Relaxed point defects in Ga2P4Mg5In4O24 (C2/m)

Each is one defect in a periodic cell, named by the atoms that it adds and removes. Nearby atoms may have rearranged, and its site needn't be the most stable one. Unless it was free, the lattice is the bulk crystal's, which may come from another functional.

One Mg vacancy (Ga4In8Mg9O48P8, charge -2), loosely relaxed in r2SCAN+rVV10:
77
Lattice="4.138 -8.5961 -0.0663 8.1378 0 5.8087 -8.4142 0 6.0739" pbc="T T T"
O 4.314 -6.791 1.43
P 1.121 -2.996 1.441
In 2.251 -7.091 1.474
O 0.333 -4.314 1.463
O 0.177 -1.82 1.549
O 6.176 -5.635 2.591
O 2.047 -2.998 2.689
O 6.195 -8.591 2.838
Mg 4.071 -3.06 2.909
Mg -0.068 -5.616 2.97
O -2.157 0.001 3.044
O 2.018 -5.757 3.216
O -2.13 -2.867 3.261
In 5.984 -7.022 4.209
O 8.104 -7.001 4.316
In 1.842 -1.569 4.265
Ga 0.834 -8.58 4.444
O 3.73 -4.414 4.43
O 7.808 -4.294 4.37
P 7.017 -2.979 4.394
O 3.961 -1.632 4.395
Ga 4.993 -0.016 4.406
In -2.391 -7.087 4.451
O -0.197 -6.984 4.475
O 3.853 -6.922 4.519
P 2.892 -5.7 4.477
O -0.417 -4.198 4.469
P -1.248 -2.907 4.521
O -4.334 -1.571 4.532
O -0.287 -1.684 4.559
O 10.259 -5.682 5.546
O 6.114 -2.928 5.642
O 1.975 -5.719 5.712
Mg 8.16 -5.638 5.81
O -2.16 -2.86 5.758
O 1.837 -0.005 5.799
O -2.2 -8.586 5.9
Mg 3.999 -8.595 5.871
Mg -0.158 -5.578 5.931
Mg 4.017 -3.015 5.88
O 6.062 -0.007 5.911
O 2.024 -8.588 6.011
Mg -4.3 -2.956 6.001
O 6.021 -5.733 6.053
O 1.885 -2.875 6.098
O -2.254 -5.665 6.168
O -6.399 -2.911 6.264
O 8.195 -7.023 7.279
O 4.148 -6.909 7.25
P 5.109 -5.686 7.29
O 4.278 -4.395 7.342
P 0.968 -2.894 7.334
O 0.008 -1.672 7.291
O 4.058 -1.61 7.336
Ga -1.131 -8.577 7.404
O -0.099 -6.961 7.415
P -3.156 -5.614 7.416
O -3.947 -4.298 7.441
O 0.131 -4.18 7.381
In 6.252 -1.507 7.359
Ga 3.027 -0.014 7.366
In 2.02 -7.026 7.545
O -4.243 -1.592 7.495
In -2.123 -1.571 7.601
O 5.991 -5.727 8.55
O 1.843 -2.837 8.595
O 6.018 -8.595 8.766
Mg 3.929 -2.978 8.841
Mg -0.21 -5.533 8.903
O -2.334 -0.002 8.972
O 1.813 -5.596 9.121
O -2.316 -2.959 9.219
O 3.683 -6.774 10.261
O 3.529 -4.28 10.348
In 1.61 -1.503 10.336
P 2.739 -5.598 10.37
O -0.454 -1.801 10.38

One Mg vacancy (Ga4In8Mg9O48P8, atomic moments summing to 1.7 μB), loosely relaxed in r2SCAN+rVV10:
77
Lattice="4.138 -8.5961 -0.0663 8.1378 0 5.8087 -8.4142 0 6.0739" pbc="T T T"
O 4.349 -6.826 1.426
In 2.29 -7.038 1.452
O 0.32 -4.298 1.463
P 1.129 -2.993 1.45
O 0.206 -1.79 1.555
O 6.183 -5.636 2.598
O 2.053 -3 2.696
O 6.208 -8.589 2.829
Mg 4.072 -3.077 2.911
O 1.949 -8.593 2.968
Mg -0.067 -5.598 2.973
O 2.008 -5.769 3.207
O -2.141 -2.854 3.254
In 5.96 -6.992 4.221
O 8.086 -7.011 4.311
In 1.821 -1.596 4.275
O 3.735 -4.434 4.427
O 7.823 -4.272 4.367
P 7.008 -2.975 4.388
O 3.943 -1.626 4.394
Ga 4.95 -0.021 4.405
Ga 0.822 -8.575 4.495
In -2.424 -7.035 4.474
O -0.223 -7.003 4.477
O 3.83 -6.947 4.505
P 2.884 -5.707 4.47
O -0.416 -4.184 4.467
P -1.257 -2.902 4.516
O -0.31 -1.663 4.55
O -4.365 -1.546 4.532
O 10.249 -5.685 5.536
O 6.101 -2.93 5.634
O 1.962 -5.727 5.702
O -2.177 -2.852 5.749
Mg 8.16 -5.618 5.807
O 1.84 -0.004 5.787
O -2.193 -8.588 5.901
Mg 4 -8.595 5.872
Mg -0.154 -5.557 5.934
Mg 4.015 -3.036 5.876
O 6.053 -0.005 5.91
O 2.021 -8.59 6.023
Mg -4.3 -2.976 6.004
O 6.038 -5.74 6.062
O 1.899 -2.867 6.109
O -2.24 -5.664 6.176
O -6.388 -2.909 6.274
O 8.225 -7.047 7.279
O 4.171 -6.93 7.261
P 5.118 -5.691 7.295
O 4.277 -4.41 7.343
P 0.977 -2.887 7.341
O 0.031 -1.647 7.306
O 4.084 -1.591 7.334
In 6.284 -1.557 7.336
Ga 3.04 -0.018 7.315
Ga -1.086 -8.573 7.404
O -0.082 -6.966 7.416
P -3.147 -5.619 7.423
O -3.962 -4.321 7.444
O 0.126 -4.16 7.383
In 2.04 -6.998 7.536
O -4.225 -1.584 7.498
In -2.1 -1.601 7.591
O 6.002 -5.738 8.556
O 1.853 -2.825 8.604
Mg 3.928 -2.995 8.837
O 1.911 -0.001 8.843
Mg -0.21 -5.517 8.899
O -2.351 -0.004 8.977
O 1.808 -5.593 9.114
O -2.322 -2.958 9.212
O 3.655 -6.803 10.256
O 3.541 -4.296 10.347
P 2.732 -5.6 10.36
O -0.488 -1.767 10.385
In 1.57 -1.557 10.359

One Mg vacancy (Ga4In8Mg9O48P8, charge -1, atomic moments summing to 0.8 μB), loosely relaxed in r2SCAN+rVV10:
77
Lattice="4.138 -8.5961 -0.0663 8.1378 0 5.8087 -8.4142 0 6.0739" pbc="T T T"
O 4.33 -6.806 1.425
P 1.127 -2.997 1.445
In 2.271 -7.064 1.466
O 0.332 -4.31 1.462
O 0.19 -1.811 1.554
O 6.18 -5.637 2.594
O 2.051 -3 2.692
O 6.203 -8.59 2.833
Mg 4.072 -3.068 2.91
O 1.966 -8.594 2.973
Mg -0.067 -5.607 2.971
O 2.012 -5.764 3.214
O -2.138 -2.861 3.26
In 5.973 -7.012 4.213
O 8.095 -7.005 4.316
In 1.832 -1.577 4.268
O 3.733 -4.425 4.428
O 7.812 -4.286 4.369
P 7.011 -2.978 4.392
O 3.953 -1.631 4.396
Ga 4.966 -0.019 4.399
Ga 0.828 -8.577 4.471
In -2.407 -7.061 4.46
O -0.211 -6.994 4.476
O 3.842 -6.935 4.512
P 2.889 -5.704 4.475
O -0.417 -4.191 4.467
P -1.253 -2.904 4.519
O -4.352 -1.556 4.532
O -0.298 -1.674 4.554
O 10.255 -5.686 5.543
O 6.108 -2.927 5.641
O 1.97 -5.724 5.709
Mg 8.159 -5.629 5.808
O -2.168 -2.856 5.754
O 1.839 -0.005 5.796
O -2.194 -8.587 5.902
Mg 4 -8.595 5.871
Mg -0.153 -5.567 5.933
Mg 4.014 -3.026 5.878
O 6.054 -0.006 5.909
O 2.023 -8.588 6.014
Mg -4.298 -2.964 6.003
O 6.029 -5.737 6.056
O 1.891 -2.87 6.102
O -2.247 -5.667 6.17
O -6.394 -2.908 6.268
O 8.211 -7.037 7.279
O 4.159 -6.92 7.257
P 5.114 -5.689 7.291
O 4.278 -4.402 7.343
P 0.972 -2.889 7.336
O 0.019 -1.658 7.298
O 4.071 -1.6 7.335
In 6.268 -1.532 7.35
Ga 3.032 -0.017 7.34
Ga -1.103 -8.575 7.411
O -0.092 -6.962 7.415
P -3.15 -5.616 7.418
O -3.951 -4.308 7.442
O 0.128 -4.168 7.383
In 2.029 -7.016 7.543
O -4.235 -1.589 7.494
In -2.112 -1.582 7.597
O 5.998 -5.733 8.551
O 1.849 -2.829 8.597
Mg 3.928 -2.986 8.839
O 1.894 0.001 8.839
Mg -0.211 -5.525 8.901
O -2.344 -0.003 8.975
O 1.81 -5.593 9.118
O -2.319 -2.958 9.216
O 3.671 -6.782 10.256
O 3.53 -4.283 10.349
In 1.589 -1.53 10.345
P 2.734 -5.596 10.365
O -0.469 -1.788 10.384

One Mg vacancy (Ga4In8Mg9O48P8, charge +2), loosely relaxed in r2SCAN+rVV10:
77
Lattice="4.138 -8.5961 -0.0663 8.1378 0 5.8087 -8.4142 0 6.0739" pbc="T T T"
O 0.276 -4.136 1.437
P 1.291 -3.024 1.41
O 1.232 -0.462 1.393
In 2.208 -7.037 1.517
O 4.26 -6.794 1.571
O 0.376 -1.641 1.608
O 6.196 -5.651 2.569
O 2.008 -0.145 2.606
O 2.145 -2.987 2.662
Mg 4.163 -3.122 2.901
O 1.921 -8.567 3.005
Mg -0.1 -5.594 2.953
O 1.936 -5.698 3.196
O -2.153 -2.857 3.197
O 7.979 -7.081 4.226
In 5.87 -6.916 4.221
In -2.493 -6.949 4.27
O 3.919 -1.589 4.345
P 2.835 -5.673 4.444
O 3.721 -4.419 4.407
O -0.447 -4.213 4.422
O 7.859 -4.225 4.387
P 7.056 -2.921 4.442
In 1.824 -1.682 4.368
Ga 0.784 -8.57 4.472
O -0.344 -7.039 4.478
O 3.773 -6.921 4.478
P -1.261 -2.919 4.457
O -0.292 -1.694 4.474
O -4.445 -1.539 4.536
Ga 4.98 -0.005 4.552
O 5.917 -8.582 5.627
O 10.208 -5.678 5.552
O 1.918 -5.711 5.675
O -2.171 -2.858 5.689
O 6.142 -2.849 5.686
Mg 3.933 -8.585 5.77
Mg 8.117 -5.615 5.781
O 10.248 -8.578 5.891
Mg -0.217 -5.599 5.896
Mg -4.249 -2.982 5.947
Mg 4.02 -3.018 5.852
O 6.005 -5.66 5.981
O 1.979 -8.589 6.05
O -2.318 -5.871 6.145
O 1.88 -2.957 6.055
O -6.35 -2.836 6.205
O 8.139 -6.991 7.242
O 4.183 -6.894 7.207
P 5.096 -5.631 7.219
O 0.062 -1.665 7.243
Ga 7.092 -8.564 7.268
O 4.229 -4.378 7.291
O 0.048 -4.177 7.325
P 0.948 -2.948 7.273
O 3.953 -1.573 7.305
O -0.052 -6.898 7.399
P -3.177 -5.663 7.414
O -3.897 -4.316 7.388
In 6.107 -1.466 7.408
In 2.092 -6.914 7.497
O -4.153 -1.696 7.47
In -2.023 -1.664 7.548
Ga -4.471 -0.002 8.037
O 6 -5.649 8.464
O 1.839 -2.936 8.525
O 1.47 -8.59 8.83
O 5.911 -8.572 8.768
Mg 3.903 -3.026 8.803
Mg -0.224 -5.469 8.885
O 1.774 -5.619 9.134
O -2.259 -2.893 9.26
In 1.589 -1.614 10.123
O 3.603 -6.845 10.274
O 3.534 -4.327 10.33
P 2.698 -5.614 10.377
O -0.424 -1.707 10.472

One Mg vacancy (Ga4In8Mg9O48P8, charge +1, atomic moments summing to 0.8 μB), loosely relaxed in r2SCAN+rVV10:
77
Lattice="4.138 -8.5961 -0.0663 8.1378 0 5.8087 -8.4142 0 6.0739" pbc="T T T"
In 2.29 -6.997 1.389
O 4.335 -6.79 1.422
O 0.32 -4.331 1.47
P 1.114 -3.021 1.47
O 0.189 -1.822 1.553
O 6.167 -5.618 2.613
O 2.037 -3.015 2.711
O 6.173 -8.591 2.848
Mg 4.051 -3.069 2.926
O 1.894 -8.59 3.024
Mg -0.087 -5.615 2.979
O 1.99 -5.797 3.186
O -2.16 -2.835 3.227
In 5.933 -6.998 4.209
O 8.063 -7.002 4.329
In 1.791 -1.594 4.267
P 2.863 -5.724 4.448
O 3.722 -4.459 4.415
O 7.813 -4.263 4.359
P 6.982 -2.98 4.369
O 3.918 -1.642 4.417
In -2.465 -7.002 4.548
O -0.272 -6.992 4.481
O 3.794 -6.978 4.497
O -0.441 -4.169 4.453
P -1.282 -2.889 4.488
O -0.348 -1.637 4.537
O -4.417 -1.537 4.513
Ga 4.864 -0.023 4.472
Ga 0.715 -8.565 4.619
O 10.217 -5.668 5.507
O 6.07 -2.957 5.612
O 1.934 -5.727 5.68
O -2.213 -2.842 5.717
Mg 8.121 -5.614 5.804
O 1.831 -0.009 5.799
O -2.21 -8.586 5.879
Mg -0.171 -5.523 5.939
Mg 3.979 -3.074 5.876
Mg -0.153 -0.001 5.94
O 6.03 -0.005 5.92
O 1.998 -8.591 6.045
Mg -4.32 -2.975 6.001
O 6.019 -5.768 6.077
O 1.878 -2.853 6.122
O -2.243 -5.628 6.199
O -6.388 -2.928 6.301
Ga 3.097 -0.034 7.218
O 8.247 -7.069 7.302
O 4.16 -6.968 7.284
P 5.104 -5.715 7.312
O 0.022 -1.617 7.327
O 4.102 -1.603 7.339
In 6.282 -1.596 7.273
Ga -1.168 -8.559 7.421
O -0.091 -6.976 7.428
P -3.159 -5.584 7.442
O 4.256 -4.437 7.353
O 0.102 -4.137 7.394
P 0.964 -2.87 7.358
In 2.034 -6.956 7.495
O -3.964 -4.283 7.45
O -4.226 -1.542 7.519
In -2.097 -1.653 7.551
O 5.982 -5.774 8.576
O 1.833 -2.794 8.624
Mg 3.909 -2.99 8.834
O 1.928 -0.007 8.807
Mg -0.228 -5.516 8.906
O -2.389 -0.012 9.006
O 1.789 -5.59 9.087
O -2.343 -2.951 9.195
O 3.615 -6.805 10.231
P 2.705 -5.588 10.336
O 3.517 -4.289 10.336
O -0.533 -1.753 10.371
In 1.524 -1.586 10.429

One Mg vacancy (Ga4In8Mg9O48P8, charge +4), loosely relaxed in r2SCAN+rVV10:
77
Lattice="4.138 -8.5961 -0.0663 8.1378 0 5.8087 -8.4142 0 6.0739" pbc="T T T"
O 0.274 -4.144 1.435
P 1.292 -3.036 1.42
O 1.197 -0.45 1.429
In 2.227 -7.002 1.48
O 4.283 -6.81 1.484
O 0.37 -1.656 1.634
O 6.187 -5.672 2.568
O 2.006 -0.151 2.617
O 2.145 -3.002 2.673
Mg 4.158 -3.126 2.91
O 1.857 -8.567 2.993
Mg -0.092 -5.566 2.951
O 1.944 -5.717 3.166
O -2.152 -2.835 3.201
O 7.984 -7.078 4.221
In 5.873 -6.93 4.229
In -2.512 -6.909 4.291
O 3.759 -6.966 4.433
P 2.836 -5.697 4.422
O 3.734 -4.456 4.404
O -0.435 -4.189 4.421
O 7.872 -4.203 4.373
P 7.047 -2.914 4.435
In 1.817 -1.694 4.365
O 3.915 -1.598 4.358
Ga 0.757 -8.584 4.532
O -0.361 -7.05 4.474
P -1.259 -2.902 4.463
O -0.303 -1.663 4.487
O -4.466 -1.533 4.547
Ga 4.965 -0.016 4.534
O 10.197 -5.675 5.542
O 5.93 -8.585 5.639
O 1.906 -5.739 5.645
O -2.176 -2.852 5.693
O 6.131 -2.863 5.681
Mg 3.938 -8.591 5.787
Mg 8.12 -5.59 5.766
Mg 4.027 -3.045 5.842
O 10.226 -8.579 5.898
Mg -0.208 -5.559 5.898
O 1.972 -8.591 6.048
O 6.021 -5.673 5.983
Mg -4.257 -2.996 5.954
O -2.292 -5.82 6.137
O 1.909 -2.932 6.084
O -6.352 -2.831 6.214
Ga 7.085 -8.566 7.237
O 8.154 -7.007 7.235
O 4.195 -6.907 7.204
P 5.105 -5.637 7.219
O 4.236 -4.386 7.295
O 0.059 -4.153 7.332
P 0.967 -2.929 7.298
O 0.083 -1.638 7.28
O 3.986 -1.55 7.318
O -0.06 -6.895 7.382
P -3.162 -5.657 7.403
O -3.911 -4.33 7.402
In 6.164 -1.507 7.382
In 2.095 -6.915 7.491
O -4.159 -1.698 7.466
In -2.022 -1.667 7.548
Ga -4.485 0 8.021
O 6.016 -5.66 8.461
O 1.859 -2.918 8.549
O 1.449 -8.588 8.816
O 5.945 -8.558 8.788
Mg 3.912 -3.037 8.815
Mg -0.225 -5.453 8.88
O 1.775 -5.613 9.121
O -2.267 -2.892 9.254
In 1.564 -1.627 10.16
O 3.58 -6.867 10.274
O 3.552 -4.35 10.334
P 2.69 -5.619 10.367
O -0.456 -1.678 10.493

One Mg vacancy (Ga4In8Mg9O48P8, charge +3, atomic moments summing to 0.8 μB), loosely relaxed in r2SCAN+rVV10:
77
Lattice="4.138 -8.5961 -0.0663 8.1378 0 5.8087 -8.4142 0 6.0739" pbc="T T T"
In 2.246 -6.962 1.418
O 0.282 -4.156 1.433
P 1.294 -3.039 1.415
O 1.194 -0.459 1.426
O 4.285 -6.807 1.513
O 0.365 -1.669 1.632
O 6.192 -5.674 2.565
O 2 -0.158 2.612
O 2.143 -3 2.671
Mg 4.158 -3.133 2.903
O 1.85 -8.556 3.05
Mg -0.091 -5.582 2.963
O 1.949 -5.736 3.165
O -2.142 -2.805 3.182
O 7.988 -7.094 4.228
In 5.87 -6.929 4.221
In -2.509 -6.933 4.272
O 3.755 -6.982 4.435
P 2.839 -5.705 4.423
O 3.736 -4.462 4.397
O -0.429 -4.167 4.411
O 7.863 -4.241 4.372
P 7.049 -2.948 4.418
In 1.822 -1.676 4.365
O 3.925 -1.599 4.355
O -0.359 -7.016 4.493
P -1.256 -2.882 4.45
O -0.308 -1.632 4.46
Ga 0.681 -8.556 4.641
O -4.466 -1.526 4.562
Ga 4.991 -0.016 4.558
O 10.188 -5.645 5.518
O 5.937 -8.582 5.649
O 1.916 -5.732 5.649
O 6.123 -2.893 5.658
O -2.175 -2.836 5.675
Mg 3.956 -8.584 5.819
Mg 8.106 -5.619 5.775
Mg 4.004 -3.039 5.841
O 10.272 -8.576 5.911
Mg -0.221 -5.564 5.897
O 6.017 -5.68 5.985
Mg -4.257 -2.987 5.955
O 1.98 -8.587 6.054
O -2.301 -5.832 6.131
O 1.893 -2.945 6.058
O -6.356 -2.824 6.21
O 4.182 -6.887 7.202
P 5.102 -5.629 7.22
O 0.061 -1.661 7.244
Ga 7.085 -8.567 7.274
O 8.189 -7.019 7.277
O 4.243 -4.369 7.294
O 0.057 -4.168 7.329
P 0.956 -2.939 7.276
O 4.012 -1.542 7.338
In 6.169 -1.531 7.32
O -0.055 -6.905 7.384
P -3.163 -5.657 7.402
O -3.906 -4.323 7.391
In 2.089 -6.909 7.499
O -4.158 -1.692 7.471
In -2.028 -1.669 7.558
Ga -4.474 0.001 8.051
O 6.009 -5.647 8.463
O 1.85 -2.913 8.525
O 1.472 -8.591 8.831
O 5.912 -8.564 8.777
Mg 3.911 -3.009 8.809
Mg -0.226 -5.478 8.876
O 1.776 -5.595 9.108
O -2.264 -2.92 9.24
In 1.561 -1.611 10.13
O 3.582 -6.831 10.275
P 2.695 -5.588 10.349
O 3.538 -4.309 10.318
O -0.454 -1.718 10.478
